Relaxed structures from a DFT study of a Ga vacancy near the interface of Al2O3 on GaN(0001)

They can include metastable forms and reference structures, such as a clean host or a free molecule. Learned potentials proposed many of the starting structures, and made any amorphous part.

A periodic cell (Al52Ga74H4N75O79, charge +4, net moment 1 μB), relaxed in r2SCAN:
284
Lattice="11.4785 0 0 -0.4415 11.47 0 -0.3313 -0.3754 23.6772" pbc="T T T"
N 2.479 3.992 -0.001
N 0.777 10.086 0.027
N 10.901 4.772 0.084
N 7.795 5.488 0.124
N 0.317 1.674 0.176
N 8.698 2.45 0.157
N 4.689 6.261 0.167
N 1.641 7.06 0.198
N 6.922 8.495 0.221
N 3.895 9.382 0.156
N 6.514 0.177 0.268
N 10.011 7.829 0.291
N 9.125 10.873 0.295
Ga 4.232 4.476 0.486
Ga 2.139 2.179 0.648
Ga 10.464 2.996 0.749
Ga 1.173 5.247 0.703
Ga 3.426 7.6 0.733
Ga 2.523 10.624 0.714
Ga 5.114 1.398 0.815
Ga 7.414 3.753 0.822
Ga 9.552 6.009 0.777
Ga 6.47 6.703 0.82
Ga 0.309 8.358 0.804
Ga 5.651 9.812 0.827
Ga 10.943 11.318 0.778
Ga 8.286 0.711 0.878
Ga 8.657 9.066 0.894
N 5.516 3.29 0.998
N 2.158 2.183 2.64
N 3.256 7.73 2.649
N 10.564 2.951 2.711
N 1.233 5.263 2.678
N 9.624 6.026 2.741
N 2.532 10.616 2.695
N 10.961 11.343 2.727
N 8.311 0.657 2.805
N 5.203 1.261 2.776
N 7.575 3.705 2.786
N 0.343 8.319 2.75
N 8.702 9.046 2.822
N 5.666 9.793 2.774
N 6.374 6.68 2.943
Ga 5.845 3.019 3.176
Ga 6.57 0.088 3.438
Ga 3.437 0.894 3.392
Ga 0.355 1.637 3.359
Ga 8.838 2.409 3.432
Ga 2.223 3.873 3.441
Ga 10.918 4.737 3.379
Ga 1.637 7.029 3.383
Ga 10.065 7.802 3.403
Ga 3.887 9.394 3.375
Ga 0.803 10.09 3.397
Ga 9.197 10.846 3.413
Ga 7.962 5.43 3.457
Ga 6.961 8.579 3.486
N 5.316 6.043 3.578
N 5.171 6.143 4.845
N 5.681 3.204 5.155
N 3.443 0.937 5.321
N 0.392 1.691 5.306
N 2.567 3.993 5.279
N 10.998 4.739 5.323
N 1.683 7.029 5.317
N 10.09 7.8 5.344
N 3.909 9.373 5.316
N 0.818 10.098 5.339
N 9.233 10.877 5.35
N 6.568 0.159 5.359
N 8.798 2.441 5.36
N 7.945 5.5 5.353
N 7.022 8.627 5.39
Ga 4.368 4.437 5.812
Ga 5.225 1.435 5.934
Ga 7.451 3.708 5.944
Ga -0.053 -0.085 6.014
Ga 8.339 0.66 6.01
Ga 2.128 2.175 6.013
Ga 10.555 2.954 6.011
Ga 1.246 5.269 6.027
Ga 9.697 6.019 6.013
Ga 6.711 6.84 5.969
Ga 3.253 7.771 6.034
Ga 0.334 8.343 6.012
Ga 8.809 9.113 6.02
Ga 5.674 9.876 6.028
Ga 2.549 10.659 6.008
N 4.355 4.543 7.741
N 8.33 0.662 7.937
N 5.206 1.463 7.867
N 2.131 2.213 7.934
N 10.557 2.954 7.946
N 7.442 3.734 7.874
N 9.65 6.021 7.933
N 6.572 6.818 7.863
N 3.453 7.58 7.883
N 0.381 8.315 7.942
N 8.804 9.092 7.945
N 5.659 9.885 7.939
N 2.561 10.629 7.93
N -0.039 -0.092 7.952
N 1.25 5.265 7.953
Ga 5.665 3.245 8.48
Ga 2.617 3.993 8.529
Ga 4.809 6.301 8.466
Ga 7.016 8.627 8.546
Ga 6.543 0.221 8.58
Ga 3.46 0.94 8.593
Ga 8.771 2.449 8.553
Ga 10.935 4.741 8.612
Ga 7.877 5.518 8.561
Ga 1.687 7.053 8.613
Ga 10.098 7.79 8.623
Ga 3.899 9.388 8.583
Ga 0.815 10.089 8.646
Ga 9.233 10.884 8.618
Ga 0.378 1.67 8.656
N 5.651 3.266 10.393
N 4.804 6.33 10.37
N 6.508 0.262 10.511
N 3.423 0.927 10.528
N 8.766 2.46 10.475
N 2.636 3.988 10.474
N 7.838 5.538 10.504
N 7.016 8.667 10.456
N 3.875 9.377 10.491
N 9.244 10.894 10.547
N 0.371 1.639 10.624
N 10.908 4.747 10.56
N 1.723 7.035 10.56
N 10.097 7.761 10.553
N 0.82 10.024 10.589
Ga 7.414 3.724 11.04
Ga 1.256 5.218 11.015
Ga 4.408 4.568 11.054
Ga 6.533 6.868 11.075
Ga 3.517 7.587 11.094
Ga 8.799 9.117 11.118
Ga 5.662 9.929 11.072
Ga 8.304 0.68 11.192
Ga 5.164 1.535 11.167
Ga 2.151 2.22 11.192
Ga 10.5 2.93 11.151
Ga 2.555 10.616 11.222
Ga 9.561 6.026 11.277
Ga 0.363 8.246 11.279
Ga -0.486 11.28 11.33
H 8.335 0.633 12.723
O 1.127 5.048 12.837
O 6.595 7.381 12.832
O 4.769 1.985 12.921
O 7.334 3.368 12.854
O 4.831 4.811 12.87
O 3.901 7.496 12.884
O 9.087 8.973 12.939
O 5.349 9.993 12.873
O 1.84 2.468 13.011
O 10.413 3.015 13.075
O 9.056 6.144 13.113
O -0.235 10.726 13.118
O 2.563 10.827 13.088
O 0.245 7.867 13.162
Al 5.62 3.337 13.71
Al 8.147 7.677 13.668
Al 0.528 3.604 13.777
Al 5.307 8.38 13.803
Al 8.747 2.906 13.869
Al 4.054 6.05 13.912
Al 0.866 6.401 13.941
Al 4.171 10.882 13.922
Al 10.58 9.216 14.09
Al 1.14 11.134 14.341
Al 2.865 2.404 14.474
O 8.653 1.345 14.749
O -0.266 5.257 14.834
O 2.455 6.202 14.756
O 6.965 8.632 14.846
O 4.102 3.663 14.926
Al 9.374 5.745 14.872
O 5.539 0.482 14.972
O 4.258 9.422 14.964
O 5.09 6.853 15.07
O 9.665 7.631 15.098
O 3.049 0.744 15.183
O 0.423 0.775 15.234
O 6.64 2.999 15.203
O 8.986 4.036 15.163
O 0.707 9.601 15.248
O 9.442 10.266 15.239
O 1.376 3.145 15.326
Al 10.143 0.526 15.389
Al 7.017 1.196 15.564
O 7.577 5.989 15.613
Al 7.947 9.661 15.931
Al 6.508 7.332 16.117
Al 7.468 4.265 16.213
Al 4.496 0.844 16.44
Al 2.454 6.539 16.484
O 7.231 11.109 16.548
Al 0.606 2.045 16.609
Al 4.308 3.996 16.65
Al -0.116 5.163 16.637
Al 4.087 9.188 16.651
O 10.299 1.576 16.818
O 0.747 6.665 16.809
O 2.635 8.236 16.887
Al 0.949 8.994 16.887
O 9.759 5.851 17.016
Al 9.6 7.634 16.983
O 7.96 8.293 17.083
O 6.115 1.462 17.182
O 3.765 2.388 17.163
O 5.887 4.635 17.224
O 3.17 5.207 17.423
O 5.338 8.084 17.354
O 0.142 3.678 17.532
O 10.731 8.906 17.468
O 3.962 10.783 17.456
O 8.439 3.864 17.766
Al 7.081 0.354 18.05
Al 9.419 2.451 18.035
O 1.495 1.415 18.128
O 1.531 9.846 18.484
Al 9.025 5.397 18.707
O 8.411 1.178 18.777
Al 3.082 2.25 18.756
Al 5.876 4.729 18.996
O 9.648 7.232 19.079
Al 5.058 7.714 19.056
Al 10.217 9.3 19.137
Al 1.482 -0.046 19.213
Al 2.896 5.332 19.332
Al 4.053 10.673 19.34
O 5.866 10.806 19.263
O -0.676 11.037 19.331
O 4.821 3.338 19.444
Al 0.247 3.479 19.374
O 4.63 6.037 19.422
O 1.613 6.633 19.44
O 8.641 10.141 19.429
O 10.491 2.216 19.462
O 2.127 3.638 19.463
O 3.729 8.825 19.472
O 3.374 0.66 19.61
O 10.62 4.944 19.552
Al 1.913 8.445 19.646
Al 9.803 0.51 19.693
O 7.451 5.216 19.707
Al -0.244 6.683 19.856
Al 7.061 9.705 19.905
O 6.472 8.099 19.969
O 0.084 8.521 20.108
O 1.582 -0.258 21.148
Al 5.197 2.954 21.114
O 0.473 3.575 21.31
O 2.999 5.173 21.278
O 3.974 10.65 21.316
O 9.244 0.648 21.435
O 6.583 2.056 21.532
O 2.019 8.647 21.474
O 3.541 2.351 21.619
O 8.854 3.837 21.602
O 5.717 4.674 21.632
Al 7.516 5.104 21.634
O 10.762 6.325 21.597
Al 3.193 0.484 21.652
Al 2.206 3.636 21.704
Al 0.453 9.594 21.745
O 7.183 9.744 21.692
Al 10.534 4.509 21.836
O 7.968 6.875 21.769
O 4.813 7.632 21.776
O 9.985 9.262 21.762
Al 8.256 2.12 21.948
Al 4.443 5.904 21.925
Al 6.602 8.049 21.908
Al 3.652 9.021 21.958
Al 9.584 7.524 22.134
Al 8.722 10.475 22.142
H -0.037 1.277 22.831
H 6.195 -0.204 22.922
H 1.28 6.725 22.855
N 3.098 0.527 23.652

A periodic cell (Al52Ga74H4N75O79, charge +1, net moment 2 μB), relaxed in r2SCAN:
284
Lattice="11.4785 0 0 -0.4415 11.47 0 -0.3313 -0.3754 23.6772" pbc="T T T"
N 7.896 5.472 0.03
N 8.754 2.443 0.111
N 2.548 3.97 0.095
N 10.984 4.771 0.122
N 6.985 8.539 0.149
N 0.81 10.056 0.051
N 6.555 0.142 0.228
N 0.342 1.663 0.179
N 4.781 6.18 0.286
N 10.075 7.812 0.308
N 3.92 9.283 0.27
N 9.168 10.874 0.281
N 1.773 7.049 0.37
Ga 5.169 1.439 0.662
Ga 2.163 2.148 0.682
Ga 7.368 3.722 0.658
Ga 8.315 0.717 0.84
Ga 10.49 2.994 0.758
Ga 4.322 4.373 0.842
Ga 1.25 5.218 0.801
Ga 9.604 5.982 0.804
Ga 6.605 6.725 0.765
Ga 5.696 9.806 0.835
Ga 2.557 10.581 0.756
Ga 10.978 11.314 0.793
Ga 0.373 8.332 0.854
Ga 8.707 9.07 0.884
Ga 3.586 7.493 0.981
N 5.176 1.426 2.651
N 2.108 2.168 2.653
N 10.495 2.968 2.713
N 7.346 3.738 2.659
N 1.294 5.234 2.748
N 6.799 6.873 2.66
N 2.55 10.58 2.724
N 10.972 11.368 2.738
N 8.294 0.698 2.769
N 9.66 5.994 2.757
N 0.401 8.304 2.794
N 8.765 9.113 2.808
N 5.662 9.869 2.774
N 3.58 7.447 3.049
Ga 5.535 3.261 3.238
Ga 3.428 0.918 3.331
Ga 2.648 3.937 3.285
Ga 6.519 0.212 3.367
Ga 0.348 1.696 3.354
Ga 8.704 2.494 3.357
Ga 10.977 4.725 3.387
Ga 7.87 5.474 3.357
Ga 10.071 7.796 3.39
Ga 6.989 8.618 3.41
Ga 3.913 9.415 3.44
Ga 0.796 10.102 3.42
Ga 9.195 10.903 3.397
Ga 1.658 6.992 3.47
N 4.622 6.684 3.671
N 4.617 6.472 5.077
N 5.6 3.292 5.218
N 6.502 0.228 5.313
N 3.404 0.968 5.287
N 0.332 1.717 5.31
N 8.715 2.5 5.31
N 2.527 4.015 5.256
N 10.925 4.765 5.336
N 7.815 5.544 5.297
N 10.032 7.828 5.338
N 6.946 8.642 5.34
N 9.171 10.911 5.344
N 1.604 7.066 5.388
N 3.847 9.427 5.362
N 0.765 10.127 5.359
Ga 4.274 4.544 5.845
Ga 5.162 1.496 5.922
Ga 7.375 3.764 5.922
Ga 6.516 6.851 5.88
Ga 11.373 -0.056 6
Ga 8.276 0.712 5.962
Ga 2.088 2.231 5.954
Ga 10.486 2.981 5.975
Ga 1.199 5.269 5.993
Ga 9.591 6.044 5.962
Ga 3.329 7.675 5.982
Ga 0.293 8.354 6.013
Ga 8.733 9.124 5.978
Ga 5.624 9.924 5.98
Ga 2.51 10.686 5.996
N 4.297 4.575 7.79
N 6.499 6.843 7.826
N 8.277 0.697 7.909
N 5.155 1.494 7.868
N 2.082 2.237 7.913
N 10.498 2.975 7.93
N 7.389 3.765 7.869
N 9.584 6.045 7.906
N 3.401 7.611 7.899
N 8.746 9.117 7.921
N 5.614 9.92 7.912
N 2.509 10.665 7.933
N -0.093 -0.068 7.95
N 1.197 5.282 7.952
N 0.322 8.342 7.954
Ga 8.716 2.481 8.533
Ga 5.611 3.278 8.476
Ga 2.56 4.013 8.522
Ga 7.811 5.555 8.528
Ga 4.747 6.339 8.479
Ga 6.957 8.645 8.503
Ga 3.845 9.406 8.549
Ga 6.493 0.246 8.552
Ga 3.406 0.97 8.578
Ga 0.333 1.698 8.626
Ga 10.88 4.769 8.577
Ga 1.648 7.08 8.583
Ga 10.04 7.811 8.594
Ga 0.767 10.114 8.628
Ga 9.176 10.908 8.586
N 5.611 3.284 10.402
N 4.767 6.346 10.393
N 6.973 8.686 10.432
N 6.47 0.279 10.494
N 3.385 0.951 10.527
N 8.724 2.48 10.466
N 2.593 4.002 10.48
N 10.861 4.765 10.545
N 7.795 5.559 10.491
N 10.052 7.774 10.54
N 3.839 9.4 10.479
N 9.201 10.911 10.531
N 0.332 1.659 10.618
N 1.684 7.051 10.556
N 0.786 10.041 10.584
Ga 7.375 3.745 11.037
Ga 1.211 5.235 10.998
Ga 10.46 2.95 11.14
Ga 4.364 4.583 11.065
Ga 6.498 6.892 11.062
Ga 3.475 7.612 11.086
Ga 8.758 9.131 11.097
Ga 5.621 9.948 11.056
Ga 8.262 0.7 11.174
Ga 5.13 1.55 11.159
Ga 2.111 2.238 11.191
Ga 2.524 10.637 11.208
Ga -0.082 -0.176 11.31
Ga 9.518 6.037 11.265
Ga 0.324 8.257 11.258
H 8.288 0.655 12.707
O 1.097 5.04 12.826
O 6.587 7.401 12.824
O 4.782 1.953 12.935
O 7.311 3.387 12.86
O 4.766 4.79 12.904
O 3.885 7.522 12.88
O 9.074 8.976 12.923
O 5.339 10.012 12.871
O 1.837 2.467 13.028
O 10.391 3.013 13.073
O 9.031 6.136 13.124
O -0.25 10.723 13.103
O 2.557 10.842 13.087
O 0.222 7.862 13.158
Al 5.605 3.318 13.74
Al 8.145 7.679 13.66
Al 0.511 3.598 13.787
Al 5.303 8.398 13.802
Al 8.719 2.904 13.882
Al 4.031 6.081 13.909
Al 0.841 6.388 13.934
Al 4.167 10.908 13.937
Al 10.573 9.209 14.076
Al 1.14 11.133 14.318
Al 2.856 2.397 14.503
O 8.666 1.329 14.751
O -0.28 5.237 14.828
O 2.433 6.199 14.752
Al 9.347 5.735 14.905
O 6.974 8.623 14.853
O 5.545 0.476 15.006
O 4.13 3.592 14.989
O 4.259 9.43 14.967
O 5.089 6.866 15.053
O 9.65 7.621 15.1
O 3.061 0.741 15.207
O 0.437 0.776 15.2
O 6.668 2.974 15.21
O 8.983 4.02 15.178
O 0.718 9.612 15.235
O 9.453 10.249 15.228
O 1.372 3.141 15.345
Al 10.16 0.508 15.378
Al 7.036 1.172 15.588
O 7.537 5.942 15.654
Al 7.97 9.639 15.946
Al 6.508 7.318 16.121
Al 7.469 4.219 16.281
Al 4.511 0.838 16.497
Al 2.436 6.492 16.501
Al 0.646 1.989 16.645
Al -0.137 5.082 16.635
O 7.257 11.089 16.561
Al 4.337 3.956 16.718
Al 4.085 9.16 16.656
O 10.338 1.474 16.841
O 2.612 8.212 16.843
O 0.752 6.537 16.881
Al 0.983 9.061 16.89
O 9.744 5.821 16.974
Al 9.624 7.605 17.019
O 7.976 8.27 17.087
O 6.157 1.442 17.206
O 3.817 2.359 17.281
O 5.341 8.053 17.349
O 5.922 4.511 17.354
O 3.219 5.201 17.412
O 10.77 8.892 17.443
O 0.058 3.582 17.519
O 3.989 10.749 17.465
O 8.506 3.817 17.775
Al 9.534 2.441 18.041
Al 7.137 0.354 18.08
O 1.531 1.394 18.146
O 1.566 9.83 18.481
Al 9.068 5.353 18.707
O 8.49 1.164 18.769
Al 3.291 2.292 18.965
O 9.705 7.211 19.024
Al 5.074 7.653 19.056
Al 10.277 9.286 19.124
Al 1.539 -0.048 19.212
Al 5.895 4.619 19.174
O 5.908 10.779 19.261
O -0.625 11.009 19.308
Al 0.322 3.456 19.387
O 2.156 3.664 19.388
Al 2.94 5.309 19.387
O 4.657 5.986 19.409
O 3.752 8.783 19.438
O 8.688 10.103 19.376
Al 4.097 10.619 19.368
O 10.562 2.191 19.497
O 10.706 4.942 19.483
O 1.678 6.621 19.47
O 3.413 0.575 19.625
Al 9.869 0.486 19.683
O 4.821 3.252 19.676
O 7.53 5.188 19.714
Al 1.953 8.425 19.668
Al -0.188 6.653 19.835
Al 7.114 9.668 19.873
O 6.479 8.079 19.962
O 0.126 8.492 20.094
O 1.59 -0.318 21.144
O 0.55 3.591 21.326
O 3.06 5.122 21.343
O 9.335 0.616 21.417
O 6.735 2.064 21.367
O 3.981 10.561 21.363
Al 5.241 2.921 21.536
O 2.045 8.602 21.505
O 3.422 2.254 21.572
O 8.975 3.837 21.582
O 5.808 4.747 21.58
Al 7.611 5.111 21.647
O 10.81 6.307 21.581
O 7.246 9.74 21.643
Al 3.18 0.416 21.675
O 8.036 6.902 21.733
O 4.833 7.581 21.811
O 10.038 9.242 21.757
Al 0.483 9.558 21.773
Al 8.359 2.117 21.897
Al 2.253 3.614 21.864
Al 10.623 4.503 21.905
Al 6.639 8.046 21.889
Al 4.484 5.844 22.07
Al 3.665 8.942 22.065
Al 8.772 10.459 22.137
Al 9.644 7.506 22.155
H -0.02 1.267 22.835
H 6.26 -0.269 22.884
H 1.528 6.75 23.03
N 3.103 0.461 23.655
N 5.271 2.828 23.672

A periodic cell (Al52Ga74H4N75O79, charge +2, net moment 1 μB), relaxed in r2SCAN:
284
Lattice="11.4785 0 0 -0.4415 11.47 0 -0.3313 -0.3754 23.6772" pbc="T T T"
N 2.471 4.006 0.018
N 0.77 10.096 0.029
N 10.894 4.783 0.106
N 7.781 5.507 0.127
N 0.313 1.684 0.192
N 8.693 2.459 0.16
N 4.676 6.28 0.18
N 1.637 7.069 0.205
N 6.907 8.498 0.228
N 3.886 9.393 0.17
N 6.507 0.188 0.277
N 10.002 7.838 0.294
N 9.117 10.878 0.306
Ga 4.229 4.502 0.514
Ga 2.137 2.191 0.676
Ga 1.169 5.269 0.736
Ga 2.52 10.633 0.743
Ga 5.112 1.422 0.827
Ga 10.456 3.005 0.772
Ga 7.401 3.767 0.832
Ga 9.535 6.022 0.806
Ga 0.308 8.361 0.827
Ga 10.938 11.323 0.798
Ga 8.276 0.721 0.893
N 5.523 3.296 0.898
Ga 6.439 6.71 0.884
Ga 3.409 7.617 0.862
Ga 8.64 9.065 0.916
Ga 5.635 9.822 0.851
N 2.15 2.215 2.657
N 10.551 2.964 2.724
N 1.216 5.282 2.69
N 3.33 7.67 2.712
N 2.518 10.665 2.701
N 10.944 11.356 2.739
N 8.299 0.671 2.815
N 5.194 1.327 2.788
N 7.557 3.719 2.791
N 9.601 6.031 2.757
N 0.306 8.333 2.758
N 8.663 9.044 2.837
N 5.644 9.828 2.78
N 6.362 6.664 3.003
Ga 5.837 3.073 3.248
Ga 3.843 9.344 3.347
Ga 6.544 0.107 3.441
Ga 3.43 0.912 3.404
Ga 0.351 1.651 3.367
Ga 8.823 2.426 3.44
Ga 10.911 4.761 3.388
Ga 1.697 7.082 3.359
Ga 10.051 7.812 3.413
Ga 0.803 10.093 3.393
Ga 9.176 10.843 3.418
Ga 2.235 3.915 3.455
Ga 7.901 5.47 3.466
Ga 6.896 8.555 3.488
N 5.249 5.975 3.639
N 5 6.255 5.037
N 5.694 3.204 5.206
N 3.448 0.928 5.336
N 0.398 1.691 5.314
N 2.592 3.992 5.295
N 11.001 4.739 5.332
N 1.712 7.031 5.31
N 3.915 9.372 5.305
N 0.821 10.098 5.336
N 6.57 0.166 5.366
N 8.802 2.443 5.371
N 7.941 5.5 5.375
N 10.107 7.8 5.355
N 7.019 8.607 5.4
N 9.232 10.873 5.356
Ga 4.405 4.493 5.83
Ga 3.495 7.572 5.82
Ga 5.224 1.435 5.943
Ga -0.043 -0.095 6.003
Ga 8.339 0.658 6.006
Ga 2.144 2.178 6.007
Ga 10.564 2.957 6.008
Ga 7.46 3.716 5.959
Ga 1.264 5.286 6.003
Ga 9.692 6.021 6.007
Ga 6.662 6.811 5.975
Ga 0.394 8.319 5.987
Ga 8.806 9.095 6.008
Ga 5.665 9.867 6.002
Ga 2.574 10.61 5.987
N 4.365 4.522 7.776
N 3.494 7.548 7.794
N -0.032 -0.099 7.95
N 8.335 0.658 7.941
N 5.214 1.452 7.882
N 2.139 2.202 7.938
N 7.452 3.727 7.895
N 1.263 5.255 7.945
N 9.662 6.014 7.937
N 6.589 6.808 7.889
N 0.397 8.306 7.933
N 8.815 9.085 7.944
N 5.671 9.878 7.93
N 2.571 10.616 7.923
N 10.565 2.949 7.951
Ga 5.67 3.235 8.486
Ga 2.627 3.984 8.52
Ga 4.813 6.297 8.462
Ga 1.74 7.055 8.545
Ga 7.024 8.617 8.53
Ga 3.901 9.339 8.52
Ga 6.546 0.205 8.571
Ga 3.466 0.92 8.581
Ga 0.388 1.662 8.641
Ga 8.779 2.443 8.551
Ga 10.954 4.741 8.598
Ga 7.89 5.516 8.56
Ga 10.119 7.785 8.602
Ga 0.829 10.077 8.62
Ga 9.24 10.875 8.603
N 5.659 3.256 10.406
N 4.812 6.321 10.376
N 6.513 0.253 10.513
N 3.43 0.918 10.527
N 8.773 2.452 10.48
N 2.642 3.978 10.476
N 7.849 5.531 10.512
N 1.737 7.029 10.528
N 10.107 7.754 10.544
N 7.024 8.662 10.451
N 3.88 9.361 10.457
N 9.25 10.887 10.539
N 0.378 1.632 10.621
N 10.917 4.741 10.557
N 0.828 10.018 10.576
Ga 7.422 3.718 11.037
Ga 4.412 4.563 11.048
Ga 1.267 5.219 10.994
Ga 5.658 9.916 11.049
Ga 10.51 2.925 11.139
Ga 6.54 6.863 11.062
Ga 3.522 7.58 11.077
Ga 8.807 9.108 11.1
Ga 8.31 0.668 11.185
Ga 5.168 1.526 11.164
Ga 2.157 2.213 11.181
Ga 0.378 8.235 11.247
Ga 2.567 10.602 11.195
Ga 9.571 6.021 11.267
Ga -0.478 11.27 11.308
H 8.348 0.625 12.718
O 1.137 5.045 12.827
O 6.591 7.374 12.826
O 4.77 1.979 12.928
O 7.337 3.365 12.858
O 4.824 4.806 12.875
O 3.891 7.492 12.879
O 9.086 8.966 12.929
O 5.341 9.981 12.859
O 1.845 2.462 13.009
O 10.421 3.01 13.072
O 9.059 6.142 13.115
O 0.25 7.864 13.15
O -0.235 10.72 13.105
O 2.566 10.823 13.075
Al 5.622 3.337 13.707
Al 8.144 7.671 13.654
Al 0.537 3.601 13.767
Al 5.301 8.372 13.791
Al 8.755 2.903 13.86
Al 4.042 6.048 13.909
Al 0.862 6.395 13.927
Al 4.172 10.874 13.913
Al 10.58 9.206 14.071
Al 1.141 11.137 14.314
Al 2.873 2.403 14.467
O 8.655 1.345 14.748
O -0.268 5.251 14.823
O 2.443 6.208 14.76
O 6.966 8.628 14.837
O 4.102 3.663 14.929
Al 9.37 5.747 14.876
O 5.542 0.469 14.97
O 4.254 9.416 14.96
O 5.086 6.852 15.061
O 9.676 7.633 15.097
O 3.05 0.743 15.179
O 0.421 0.777 15.208
O 6.635 2.993 15.206
O 8.985 4.031 15.157
O 0.713 9.617 15.24
O 9.443 10.258 15.224
O 1.378 3.142 15.325
Al 10.143 0.515 15.374
Al 7.019 1.19 15.562
O 7.564 5.979 15.6
Al 7.953 9.651 15.924
Al 6.505 7.329 16.108
Al 7.468 4.257 16.213
Al 4.497 0.837 16.439
Al 2.425 6.528 16.494
O 7.239 11.101 16.543
Al 0.607 2.025 16.6
Al -0.14 5.126 16.628
Al 4.075 9.178 16.648
Al 4.313 3.995 16.653
O 10.305 1.526 16.823
O 0.734 6.599 16.855
O 2.604 8.237 16.873
Al 0.955 9.063 16.892
O 9.737 5.841 16.983
Al 9.614 7.629 16.993
O 7.965 8.282 17.07
O 6.12 1.449 17.18
O 3.774 2.384 17.163
O 5.895 4.624 17.232
O 5.334 8.081 17.345
O 3.177 5.206 17.414
O 3.957 10.777 17.449
O 0.086 3.63 17.514
O 10.74 8.922 17.459
O 8.449 3.849 17.756
Al 7.096 0.35 18.049
Al 9.454 2.452 18.026
O 1.501 1.407 18.114
O 1.53 9.867 18.487
Al 9.022 5.391 18.692
O 8.424 1.186 18.768
Al 3.088 2.26 18.759
Al 5.874 4.736 19.01
O 9.655 7.239 19.034
Al 5.056 7.719 19.054
Al 10.218 9.307 19.135
Al 1.484 -0.031 19.228
Al 2.902 5.331 19.338
Al 4.049 10.674 19.344
O 5.867 10.81 19.26
O -0.678 11.042 19.335
O 4.805 3.347 19.449
Al 0.245 3.493 19.376
O 2.11 3.651 19.418
O 4.628 6.044 19.394
O 3.722 8.83 19.437
O 8.634 10.142 19.407
O 10.502 2.215 19.473
O 10.636 4.962 19.493
O 1.626 6.64 19.45
O 3.373 0.663 19.604
Al 1.914 8.451 19.65
Al 9.8 0.513 19.7
O 7.46 5.22 19.698
Al -0.242 6.683 19.838
Al 7.061 9.707 19.912
O 6.468 8.106 19.964
O 0.081 8.52 20.098
O 1.577 -0.245 21.149
Al 5.182 2.977 21.13
O 0.475 3.612 21.307
O 3.012 5.163 21.272
O 3.96 10.646 21.311
O 9.232 0.649 21.435
O 6.585 2.081 21.505
O 2.015 8.666 21.466
O 3.519 2.358 21.605
O 8.859 3.85 21.604
O 5.713 4.702 21.609
O 10.734 6.322 21.572
Al 3.188 0.489 21.676
Al 7.513 5.118 21.663
O 7.183 9.748 21.693
Al 2.2 3.651 21.755
O 7.961 6.89 21.761
O 4.799 7.643 21.762
O 9.978 9.27 21.75
Al 0.451 9.605 21.762
Al 10.533 4.518 21.887
Al 6.589 8.055 21.932
Al 8.25 2.132 21.959
Al 4.43 5.917 21.973
Al 3.64 9.026 21.999
Al 9.577 7.53 22.146
Al 8.716 10.48 22.163
H -0.038 1.286 22.847
H 6.185 -0.192 22.932
H 1.301 6.736 22.863
N 3.092 0.539 23.657
